Relaxed surfaces of CrMn2SbO6 (P-1)

Miller indices refer to the conventional cell with roughly a = 5.7 Å, b = 5.2 Å, c = 7.7 Å, alpha = 90.0°, beta = 96.7°, gamma = 90.0°. A slab's termination, or an adsorbate's site, needn't be the most stable one. Unless it was free, the lattice is the bulk crystal's, which may come from another functional.

A (10-1) slab (6 Cr, 12 Mn, 36 O and 6 Sb atoms), relaxed in r2SCAN+U:
60
Lattice="5.2154 0 0 -0.0423 9.0453 0 0 0 28.062" pbc="T T F"
Mn 2.623 7.582 7.624
Mn 5.175 2.973 7.764
O 1.647 0.172 8.076
O 4.189 1.314 8.086
O 1.94 2.992 8.061
O 4.279 4.699 8.09
O 1.62 5.92 8.077
O 4.482 7.493 8.136
Sb 2.608 4.581 9.088
Cr 5.164 8.98 9.112
Sb 2.597 1.438 9.251
Cr -0.002 6.098 9.261
O 3.346 3.038 10.243
O 3.586 0.096 10.325
O 0.901 1.396 10.271
O 1.039 4.625 10.289
O 0.679 7.624 10.337
O 3.525 5.807 10.35
Mn 2.554 7.469 11.118
Mn 0.04 3.074 11.298
Mn -0.04 8.94 11.949
Mn 2.683 4.613 12.138
O 4.401 1.645 12.913
O 1.677 2.938 12.91
O 4.553 4.397 12.919
O 1.688 6.25 12.909
O 4.133 7.39 12.92
O 1.898 8.985 12.939
Sb 2.683 1.546 13.872
Cr -0.01 5.965 13.896
Cr 0.076 3.06 14.166
Sb 2.598 7.478 14.19
O 3.383 0.04 15.123
O 1.148 1.635 15.142
O 0.728 4.628 15.143
O 0.88 7.38 15.149
O 3.594 2.774 15.153
O 3.604 6.087 15.152
Mn 2.598 4.411 15.924
Mn 0.105 0.085 16.112
Mn 0.026 5.951 16.764
Mn 2.727 1.555 16.944
O 4.602 1.4 17.725
O 1.756 3.217 17.712
O 1.695 8.929 17.737
O 4.242 4.4 17.773
O 1.935 5.987 17.819
O 4.38 7.629 17.791
Cr 0.067 2.927 18.801
Sb 2.684 7.587 18.81
Cr 0.117 0.044 18.95
Sb 2.673 4.444 18.974
O 0.799 1.532 19.926
O 3.661 3.105 19.984
O 1.003 4.326 19.972
O 3.341 6.033 20
O 1.092 7.71 19.976
O 3.634 8.852 19.986
Mn 0.106 6.052 20.298
Mn 2.659 1.443 20.438
